Relaxed surfaces of Na8Al6Si6O26HF (P1)

Miller indices refer to the conventional cell with roughly a = 8.7 Å, b = 8.7 Å, c = 8.7 Å, alpha = 90.1°, beta = 90.0°, gamma = 89.8°. A slab's termination, or an adsorbate's site, needn't be the most stable one. Unless it was free, the lattice is the bulk crystal's, which may come from another functional.

A (1-11) slab (18 Al, 3 F, 3 H, 24 Na, 78 O and 18 Si atoms), relaxed in r2SCAN with the first 62 atoms held:
144
Lattice="12.3374 0 0 -6.1677 10.6747 0 0 0 29.818" pbc="T T F"
O 6.247 1.468 11.737
O 4.351 4.474 11.694
O 7.898 4.558 11.715
O 6.247 6.575 12.047
O 8.801 1.908 12.13
O 3.493 2.006 12.058
O 1.777 3.953 12.335
O -3.505 7.017 12.342
O 1.756 10.11 12.347
O -1.706 4.059 12.441
O -1.712 10.012 12.445
O 3.51 7.11 12.452
Na 6.091 3.545 12.756
F 6.207 10.59 12.778
Na 1.941 1.023 13.55
Na 10.495 0.994 13.567
Na 6.205 8.391 13.556
Si -1.496 4.377 14.022
Al 1.58 4.364 14.017
Al -3.045 7.033 14.028
Si 3.13 7.038 14.028
Si -1.508 9.685 14.026
Al 1.57 9.684 14.032
H 7.819 2.53 14.209
O -0.022 5.029 14.236
O -1.665 8.081 14.235
O 1.816 7.969 14.262
O 2.777 5.531 14.531
O -2.596 5.438 14.574
O -0.036 10.104 14.569
O -1.661 2.977 14.827
O 4.427 7.551 14.864
O -2.624 10.524 14.86
O 2.767 10.562 14.943
O 1.782 2.908 14.962
O 6.26 3.454 15.039
O -4.382 7.628 14.983
O 7.542 2.698 15.124
Na 0.039 7.025 15.48
Na 4.317 4.553 16.044
Na 6.183 1.182 16.092
Na 8.176 4.638 16.092
Si 1.585 2.585 16.541
Al 10.829 2.607 16.525
Si 3.112 10.576 16.529
Al 4.673 7.907 16.553
Si 7.755 7.926 16.567
Al -3.045 10.587 16.553
O 10.548 0.897 16.725
O 1.758 0.981 16.746
O 6.277 8.565 16.767
O 0.107 2.997 17.078
O 3.523 9.103 17.089
O -3.507 9.005 17.161
O 7.974 0.376 17.366
O 2.692 3.439 17.373
O 7.953 6.533 17.377
O 4.492 0.482 17.471
O 9.707 3.533 17.482
O 4.486 6.435 17.476
F 0.067 7.013 17.809
Na 6.121 10.642 17.787
O -1.798 10.319 7.47
O 6.077 7.646 8.045
O 9.947 1.583 8.088
F 6.365 3.299 8.139
Na -1.029 8.276 8.11
Na 8.451 3.345 8.173
Na 5.927 1.17 8.477
O 2.075 0.812 8.63
Na 5.758 5.31 8.597
Si -2.792 10.448 8.689
O 0.013 2.852 8.876
H 1.025 6.351 8.87
O 3.807 9.201 8.918
Al 1.641 2.389 9.033
O 0.078 6.382 9.059
O -3.437 8.964 9.075
Al 9.652 0.205 9.246
Al 7.444 8.011 9.194
Si 5.007 8.144 9.212
Si 10.867 2.299 9.259
O 4.292 0.291 9.938
O 2.643 3.412 9.925
O 9.964 3.496 9.891
O 7.877 6.478 9.914
O 4.359 6.78 9.856
O 8.054 0.474 9.954
O 0.007 7.419 10.132
O 10.94 0.994 10.236
O 6.168 8.78 10.18
Na 0.509 0.062 10.779
Na 2.088 8.269 11.015
Na -0.073 5.02 11.14
Na -2.027 8.231 11.107
Si 7.738 0.825 11.542
Si 3.085 3.479 11.515
Al 9.278 3.496 11.54
Al 4.631 6.206 11.516
Si 7.723 6.158 11.516
Al 4.645 0.797 11.551
Na -1.917 8.051 18.543
Na 1.883 8.153 18.462
Na 0.06 4.815 18.652
Si 9.245 3.617 19.036
Si 4.782 0.75 19.065
Al 7.892 0.882 19.066
Al 3.055 3.385 19.129
Si 4.573 6.086 19.069
Al 7.659 6.206 19.092
O 6.254 1.448 19.223
O 7.864 4.452 19.161
O 4.423 4.484 19.253
O 3.666 1.788 19.629
O 9.011 2.112 19.582
O 6.026 6.521 19.658
O 3.4 6.932 19.803
O -1.316 9.977 19.81
O -1.904 4.31 19.88
O -3.421 7.069 19.903
O 0.314 0.023 19.969
O 1.68 4.006 19.984
O 2.344 10.265 20.084
Na 6.131 3.467 20.306
Na 10.649 0.709 20.732
O 0.915 8.058 20.664
Al 2.394 6.999 21.24
Al -0.663 9.088 21.184
Na 1.919 1.041 21.311
Si 1.787 9.395 21.328
O 6.306 10.105 21.318
Al -1.688 5.065 21.418
H -5.297 9.401 21.446
Si -3.329 7.343 21.544
Na 5.517 7.874 21.643
Si 1.437 4.215 21.651
O -0.089 4.85 21.802
O -1.878 8.079 21.755
O 2.357 5.525 22.042
O -4.618 8.103 22.037
O 2.955 8.526 22.024
O -3.028 5.816 22.134
O 0.525 10.073 22.054
O 1.696 2.874 22.392

A (100) slab (12 Al, 2 F, 2 H, 16 Na, 52 O and 12 Si atoms), relaxed in r2SCAN with the first 53 atoms held:
96
Lattice="8.6994 0 0 0.0116 8.7471 0 0 0 32.3307" pbc="T T F"
O 4.976 1.226 11.823
Na 1.315 7.434 11.777
O 3.679 7.604 11.834
O 7.371 3.75 11.889
O 1.232 5.073 11.966
O 3.063 3.238 12.438
O 5.628 5.605 12.467
Al 4.328 2.228 13.097
Si 2.172 4.416 13.122
Si 6.505 4.389 13.102
Al 4.347 6.603 13.101
O 8.543 8.684 13.283
O 7.968 1.204 13.83
O 5.575 3.239 13.772
O 3.079 5.605 13.762
O 1.321 3.75 14.332
O 7.435 4.992 14.29
O 3.702 1.217 14.378
O 5.013 7.593 14.378
H 7.303 0.943 14.487
Na 1.414 1.414 14.507
Na 7.297 7.216 14.524
Si 4.369 0.04 15.276
Al 0.016 4.374 15.301
O 5.596 0.7 16.131
Na 5.687 3.1 16.121
Na 3.014 5.768 16.117
O 3.222 8.141 16.214
O 8.035 3.139 16.328
O 0.66 5.677 16.28
O 1.194 1.322 16.818
O 7.527 7.483 16.816
Al 2.178 0.037 17.469
Al 6.537 0.03 17.455
Si 0.013 2.22 17.482
F 4.358 4.422 17.465
Si 0.018 6.584 17.466
O 7.538 1.294 18.121
O 1.2 7.496 18.113
O 3.157 0.704 18.749
O 0.673 3.12 18.664
O 8.068 5.685 18.652
O 5.52 8.129 18.707
Na 3.022 3.059 18.8
Na 5.714 5.76 18.813
Si 4.345 0.038 19.635
Al 0.01 4.402 19.65
Na 7.317 1.412 20.399
O 5.006 1.22 20.53
Na 1.345 7.428 20.484
O 3.709 7.598 20.541
O 7.402 3.744 20.596
O 1.263 5.067 20.673
O 8.616 3.741 7.549
Na 6.299 3.78 7.83
Na 1.98 4.876 7.792
O 1.142 1.349 8.065
O 7.367 7.414 8.076
Si 0.074 2.502 8.518
O 1.429 7.062 8.52
O 7.273 1.756 8.762
F 4.276 4.368 8.826
Si 8.575 6.917 9.032
Al 1.601 0.045 9.071
Al 6.974 0.077 9.077
O 8.156 5.655 9.907
O 3.006 0.501 10.005
O 0.626 3.016 10.002
O 5.554 8.323 9.95
O 8.653 8.369 9.972
Na 3.043 2.916 10.172
Na 5.525 5.863 10.16
Si 4.304 0.047 10.92
Al 0.01 4.349 10.963
Na 7.386 1.448 11.741
O 3.049 3.191 21.032
O 5.764 5.756 21.147
Al 4.298 2.228 21.808
Si 2.252 4.392 21.807
Si 6.477 4.447 21.781
Al 4.416 6.642 21.872
O 5.505 3.314 22.32
O 3.184 5.556 22.352
O 8.208 1.637 22.719
O 1.433 3.685 23.019
O 7.51 4.774 22.986
O 3.732 1.279 23.118
O 4.983 7.7 23.127
Al 8.467 3.375 23.217
Na 1.655 1.423 23.998
Si 3.989 8.665 24.002
Na 6.919 0.048 24.061
O 8.151 1.962 24.245
O 2.563 8.198 24.478
O 5.043 0.292 25.247
H 4.659 0.719 26.012

A (1-10) slab (12 Al, 2 F, 2 H, 16 Na, 52 O and 12 Si atoms), relaxed in r2SCAN with the first 36 atoms held:
96
Lattice="8.7471 0 0 0.0056 12.3294 0 0 0 27.124" pbc="T T F"
Na 1.527 6.215 11.565
H 7.8 6.231 11.601
Na 5.678 0.059 11.666
O 7.417 2.751 11.779
O 3.063 3.513 11.779
O 3.751 6.281 11.83
O 3.14 8.847 11.845
O 7.52 9.76 11.844
O 8.039 12.326 11.8
Al 8.701 1.594 12.015
Al 4.367 4.659 12.019
Si 4.355 7.777 12.016
Si 8.703 10.859 12.011
O 7.538 6.224 12.536
O 0.057 6.211 13.322
O 4.993 8.019 13.486
O 0.61 10.69 13.491
F 4.314 0.057 13.553
O 0.596 1.748 13.633
Na 2.969 1.962 13.557
Na 7.326 4.227 13.571
O 4.989 4.419 13.627
Na 7.325 8.216 13.569
Na 2.979 10.475 13.555
Si 8.695 1.591 15.114
Si 4.322 4.671 15.085
Al 4.333 7.763 15.078
Al 8.708 10.847 15.103
O 3.666 6.153 15.239
O 7.519 2.698 15.278
O 3.132 3.579 15.271
O 3.051 8.923 15.331
O 7.443 9.669 15.337
Na 5.633 0.063 15.444
O 8.033 0.119 15.376
Na 1.305 6.231 15.428
Na 6.445 8.244 7.088
O 4.978 9.798 7.416
F 5.021 6.745 7.655
Na 3.403 8.143 7.783
O 0.18 6.392 7.948
O 4.377 0.005 8.239
Si 4.636 10.74 8.624
Al 4.58 1.492 8.964
Al 0.086 5.009 9.127
O 7.629 8.586 9.11
O 7.565 3.843 9.221
Si 0.071 7.489 9.173
O 3.171 2.337 9.297
O 3.179 10.321 9.266
Na 1.808 0.008 9.465
Na 5.827 6.177 9.515
O 1.515 8.121 9.55
O 1.547 4.345 9.774
O 5.951 1.862 9.854
O 5.725 10.723 9.867
O 8.42 6.332 10.277
Si 2.245 3.055 10.441
Si 6.666 3.227 10.419
Al 6.603 9.301 10.398
Al 2.267 9.441 10.435
O 5.569 4.349 10.804
O 1.24 1.848 10.862
O 5.487 8.027 10.874
O 1.143 10.673 10.933
O 1.135 1.802 16.188
O 5.458 4.481 16.218
O 5.601 8.052 16.247
O 1.187 10.525 16.294
Al 6.5 3.125 16.611
Si 2.165 9.291 16.635
Si 6.514 9.308 16.62
Al 2.146 3.149 16.669
O 5.474 1.748 16.998
O 5.63 10.62 17.044
O 1.116 4.513 17.124
O 1.294 7.975 17.077
H 0.349 1.181 17.766
O 7.394 3.78 17.938
Al 8.585 7.634 17.898
O 7.502 8.956 17.896
O 3.035 9.801 17.921
O 3.125 2.57 17.981
Al 4.245 10.996 17.968
Si 4.513 1.778 18.337
O 8.422 0.808 18.372
Si 0.036 4.531 18.379
O 8.296 6.13 18.519
Na 0.282 11.037 18.466
O 4.076 0.191 18.613
Na 5.38 4.647 18.743
O 5.197 2.494 19.572
O 0.405 0.567 19.66
O 0.531 3.902 19.732
Na 7.479 2.283 19.833
Na 1.947 2.257 19.936

A (101) slab (12 Al, 2 F, 2 H, 16 Na, 52 O and 12 Si atoms), relaxed in r2SCAN with the first 38 atoms held:
96
Lattice="8.6994 0 0 0.0421 12.3374 0 0 0 27.4811" pbc="T T F"
O 3.169 10.632 11.248
O 7.527 7.873 11.267
Na 7.329 12.298 11.917
Na 3.014 6.165 11.982
O 5.575 2.718 12.106
O 1.321 3.476 12.142
O 5.018 12.254 12.145
O 0.66 6.216 12.162
O 1.2 8.798 12.177
O 5.52 9.665 12.151
Al 4.328 1.526 12.341
Si 4.357 10.785 12.346
Al 0.016 4.602 12.388
Si 8.717 7.695 12.362
O 7.968 1.317 13.583
O 8.068 7.895 13.837
O 3.709 10.583 13.825
Na 1.414 1.944 13.915
Na 5.687 4.278 13.868
F 4.358 6.162 13.888
Na 5.714 8.062 13.898
Na 1.345 10.423 13.905
O 3.702 1.713 13.962
O 8.035 4.451 13.987
O 8.531 0.034 14.089
H 7.303 1.596 14.233
Si 4.369 1.513 15.429
Al 8.709 7.691 15.449
Al 4.377 10.769 15.429
Si 8.712 4.614 15.453
O 5.001 0.033 15.635
O 5.596 2.584 15.569
O 1.194 3.51 15.617
O 0.673 6.086 15.656
O 1.263 8.883 15.705
O 5.659 9.614 15.684
Na 3.022 6.139 15.795
Na 7.327 12.207 16.005
Na 0.913 8.724 7.207
O 7.545 7.226 7.619
O 7.981 10.062 7.707
H 7.43 8.194 7.778
O 0.141 6.947 8.259
O 4.124 6.243 8.504
Na 1.847 5.977 8.885
O 0.339 12.274 8.949
Si 8.539 10.666 9.038
Al 8.607 1.477 9.444
O 1.29 9.98 9.424
O 5.603 3.645 9.532
O 5.468 8.549 9.509
O 1.161 2.594 9.563
Al 4.467 4.915 9.656
Na 7.296 6.219 9.744
Si 4.432 7.354 9.704
Na 2.644 12.162 9.7
O 2.974 7.846 10.238
O 7.206 1.741 10.326
O 2.92 4.362 10.256
O 7.52 10.59 10.33
Si 2.129 3.053 10.796
Si 6.457 3.118 10.8
O 4.997 6.208 10.769
Al 6.515 9.211 10.756
Al 2.131 9.286 10.763
O 3.05 1.765 11.153
O 7.503 4.283 11.19
O 3.219 1.761 16.526
O 7.529 4.428 16.55
O 7.433 7.92 16.634
O 3.134 10.46 16.588
Al 2.149 3.036 17.04
Al 6.537 3.049 16.969
Si 2.194 9.238 16.986
Si 6.542 9.227 16.993
O 7.483 1.64 17.422
O 3.027 7.878 17.373
O 3.135 4.435 17.488
O 7.453 10.501 17.455
Na 7.282 6.036 18.045
Al 4.464 7.605 18.208
O 5.519 3.495 18.293
O 5.623 8.83 18.276
O 1.317 9.625 18.299
Al 0.181 10.867 18.33
O 1.151 2.52 18.389
O 5.004 6.041 18.434
Si 4.289 4.523 18.652
Si 8.505 1.661 18.75
O 0.306 0.079 18.879
Na 5.625 0.961 19.005
O 7.677 2.111 20.011
O 3.838 4.315 20.14
Na 2.531 2.505 20.347
F 4.33 1.347 20.604
Na 5.736 3.025 20.779

A (11-1) slab (18 Al, 3 F, 3 H, 24 Na, 78 O and 18 Si atoms), relaxed in r2SCAN with the first 62 atoms held:
144
Lattice="12.2863 0 0 -6.1256 10.6989 0 0 0 29.8332" pbc="T T F"
Na 6.109 10.661 11.925
F -0.023 7.053 12.029
O 7.819 0.48 12.332
O 2.664 3.512 12.343
O 7.843 6.554 12.307
O 4.326 0.476 12.45
O 9.613 3.474 12.451
O 4.434 6.564 12.459
O 3.478 9.003 12.736
O -0.109 3.04 12.79
O -3.422 9.141 12.765
O 1.741 0.885 13.079
O 10.529 1.005 13.063
O 6.049 8.642 13.115
Al 1.508 2.602 13.285
Si 10.695 2.604 13.291
Si 4.59 7.953 13.293
Al 7.656 7.991 13.277
Si -3.082 10.637 13.294
Al 3.053 10.613 13.268
Na 8.105 4.773 13.642
Na 6.095 1.213 13.705
Na 4.241 4.589 13.757
Na -0.025 7.059 14.364
O 6.345 3.577 14.493
O 10.434 2.911 14.875
O 4.403 7.611 14.871
O -2.71 10.65 14.878
O 1.724 2.975 14.976
O 7.895 7.586 14.965
O 2.651 10.568 14.962
H 8.065 2.742 15.055
O 7.13 2.534 15.211
O 0.049 10.12 15.21
O 2.613 5.438 15.257
O -2.72 5.579 15.252
O 0.036 4.999 15.553
O -1.8 8.015 15.59
O 1.687 8.125 15.602
Al -1.577 4.38 15.799
Si 1.514 4.364 15.792
Al 3.041 7.043 15.799
Si -3.099 7.063 15.8
Al -1.544 9.731 15.8
Si 1.519 9.736 15.776
Na 1.854 1.014 16.282
Na 10.362 0.982 16.303
Na 6.118 8.406 16.287
Na 6.096 3.512 16.965
F 6.126 10.603 17.069
O 1.705 10.104 17.347
O 1.681 4.03 17.372
O -3.474 7.062 17.383
O -1.812 4.026 17.49
O 3.475 7.024 17.491
O -1.704 10.113 17.499
O 3.465 1.854 17.776
O 8.852 1.992 17.805
O 6.039 6.59 17.83
O 7.889 4.435 18.119
O 4.39 4.555 18.103
O 6.037 1.493 18.155
O -0.604 10.254 7.577
O 0.144 3.825 7.778
O -2.453 5.083 7.766
O 2.36 6.077 7.792
O 3.575 8.638 7.809
O -2.115 8.196 7.949
Si -2.045 9.793 8.219
O -3.383 10.603 8.192
Si -1.196 4.379 8.494
Al 1.175 5.102 8.537
Si 2.672 7.533 8.487
Na 1.353 1.652 8.618
Al -2.183 6.634 8.589
Na 5.681 8.446 8.631
Na 3.705 10.686 8.821
O 1.137 8.029 8.886
Al 0.354 9.556 8.853
O -0.505 5.833 9.091
H -4.519 10.054 9.262
Na 6.139 3.571 9.525
O 12.077 0.09 9.554
O -1.588 3.581 9.832
O 1.776 4.206 9.946
O 3.411 7.165 9.947
O -5.262 9.799 9.891
O -1.357 9.918 9.874
O 1.523 10.326 9.863
O -3.251 6.811 9.984
O 6.269 6.544 10.146
O 8.672 1.89 10.208
O 3.358 2.052 10.222
O 4.366 4.488 10.58
O 7.899 4.536 10.594
Al 4.512 0.824 10.723
O 6.08 1.612 10.686
Al 9.232 3.42 10.734
Si 3.039 3.563 10.746
Al 4.617 6.221 10.733
Si 7.746 6.151 10.72
Si 7.542 0.927 10.795
Na 1.81 8.166 11.234
Na -0.059 4.895 11.318
Na -1.889 8.15 11.338
Si 4.566 0.8 18.329
Al 7.644 0.828 18.285
Al 3.026 3.469 18.296
Si 9.19 3.492 18.317
Si 4.559 6.154 18.329
Al 7.66 6.178 18.314
Na 0.022 5.007 18.69
Na 2.138 8.401 18.706
Na -1.973 8.186 18.825
Na 11.759 0.028 19.081
O 1.364 0.977 19.629
O 0.345 7.32 19.668
O 6.122 8.758 19.668
O 8.003 0.244 19.874
O 4.259 0.409 19.912
O 9.642 3.448 19.905
O 4.329 6.483 19.924
O 2.35 3.495 19.951
O 7.953 6.767 19.966
H 1.769 6.115 20.283
Al 2.65 0.175 20.611
Si 1.455 2.291 20.593
O 0.862 6.269 20.598
Si 7.295 8.12 20.621
Al 4.856 7.985 20.662
Al 10.633 2.412 20.799
O 3.443 8.993 20.805
O -3.816 9.197 20.938
O -0.024 2.854 20.972
O 10.19 0.838 21.201
Si 2.782 10.477 21.154
Na 6.348 1.151 21.329
Na 6.72 5.264 21.321
Na 3.889 3.341 21.66
F 5.975 3.288 21.703
Na 1.006 8.32 21.745
O 2.385 1.577 21.756
O 6.232 7.589 21.785
O 1.775 10.371 22.364

A (111) slab (18 Al, 3 F, 3 H, 24 Na, 78 O and 18 Si atoms), relaxed in r2SCAN with the first 62 atoms held:
144
Lattice="12.2863 0 0 -6.1358 10.7034 0 0 0 29.8733" pbc="T T F"
O 10.464 0.955 11.749
O 1.671 1.068 11.714
O 6.177 8.705 11.684
O 0.025 3.107 12.014
O -3.508 9.089 12.023
O 3.418 9.196 12.072
O 7.879 0.5 12.346
O 2.603 3.534 12.329
O 4.424 6.547 12.448
O 7.833 6.687 12.387
O 4.38 0.556 12.454
O 9.556 3.586 12.46
F -0.033 7.116 12.764
Na 12.233 0.021 12.866
Na -1.922 8.2 13.522
Na 1.857 8.231 13.545
Na -0.035 4.92 13.554
Si 4.547 0.879 14.036
Al 7.646 0.883 14.032
Al 3.03 3.563 14.023
Si 9.177 3.569 14.042
Si 4.58 6.229 14.037
Al 7.646 6.256 14.068
O 4.393 4.627 14.245
O 6.029 1.498 14.278
O 7.885 4.531 14.253
O 3.464 1.963 14.573
O 8.802 2.077 14.573
O 6.039 6.628 14.626
O -5.154 9.751 14.616
O 3.467 7.106 14.838
H -4.219 9.968 14.76
O -1.81 4.086 14.868
O -1.85 10.194 14.859
O 1.677 4.113 14.975
O -3.432 7.125 14.978
O 1.726 10.121 14.953
O 0.197 0.075 15.357
Na 6.108 3.561 15.47
Na 10.379 1.108 16.063
Na 6.099 8.428 16.128
Na 1.956 1.278 16.198
Al 3.042 7.146 16.533
Si 1.516 9.819 16.535
Al -1.554 4.465 16.554
Si 1.509 4.49 16.551
Si -3.092 7.13 16.565
Al -1.575 9.818 16.553
O 0.039 5.152 16.722
O -1.81 8.106 16.787
O 1.683 8.219 16.752
O 2.64 5.536 17.061
O -2.72 5.643 17.11
O 0.038 10.258 17.052
O 1.695 3.134 17.425
O 7.891 7.651 17.384
O 2.616 10.684 17.366
O 3.418 0.033 17.498
O -1.714 2.994 17.486
O 4.393 7.706 17.492
F 6.116 3.563 17.802
Na -0.04 7.172 17.904
O 4.344 6.83 7.479
O -0.151 4.127 8.043
Na 5.148 4.812 8.118
O -2.438 8.785 8.085
Na -3.887 10.584 8.146
F -5.972 10.499 8.151
Na 5.898 8.364 8.522
Na -0.457 1.799 8.618
O 2.046 8.024 8.604
Si 3.328 6.964 8.679
H 7.22 2.915 8.937
O -2.401 5.706 8.903
O -0.011 10.046 8.864
Al 1.617 9.593 9.04
O 6.262 2.918 9.07
O 2.661 5.488 9.056
Al 1.221 4.511 9.178
Si -1.218 4.636 9.21
Al -2.718 7.389 9.234
Si -1.496 9.492 9.245
O 3.768 0.011 9.878
O 1.672 2.982 9.898
O -1.872 3.276 9.864
O 4.22 7.471 9.948
O -4.325 7.613 9.941
O 2.609 10.616 9.947
O 6.102 3.931 10.155
O -0.052 5.278 10.169
O -1.414 8.176 10.205
Na 0.476 7.229 10.764
Na 6 1.5 11.095
Na 4.069 4.776 11.096
Na 8.137 4.819 11.083
Al 3.045 0.001 11.514
Si 1.5 2.667 11.5
Al 10.694 2.696 11.526
Al 4.585 8.007 11.547
Si 7.659 8.038 11.519
Si 3.046 10.686 11.541
Na 4.25 4.667 18.489
Na 7.948 4.705 18.515
Na 6.096 1.421 18.59
Si 2.9 0.065 19.039
O 1.583 1.003 19.14
Si 10.669 2.656 19.088
Al 1.481 2.76 19.141
Al -4.524 8.039 19.095
Si 4.666 7.98 19.086
Al 3.028 10.66 19.09
O 6.137 8.654 19.244
O 10.531 1.044 19.257
O -0.16 3.136 19.641
O -3.499 9.307 19.624
O 3.578 9.061 19.65
O 4.731 6.531 19.826
O 7.743 0.5 19.895
O 9.463 3.432 19.858
O 4.079 0.625 19.967
O 3.011 3.324 19.973
O 8.37 6.699 20.008
O 1.148 6.792 19.959
O -0.244 7.236 20.292
Na 6.073 10.657 20.304
H 1.297 6.019 20.583
O 6.938 4.633 20.726
O 5.888 2.1 20.921
Al 4.172 2.026 20.974
Na -1.306 9.238 21.027
Na -0.81 5.086 21.227
Al 5.414 5.703 21.229
Na 1.619 8.669 21.173
Si 7.061 1.001 21.344
Al 8.399 3.518 21.276
Si 7.864 5.946 21.332
Si 2.771 3.987 21.627
O 1.391 4.724 21.646
O 4.104 4.869 21.889
O 8.174 2 22.025
O 9.005 5.043 22.04
O 0.394 10.389 22.038
O 6.633 6.692 22.062
O 3.11 2.513 22.268
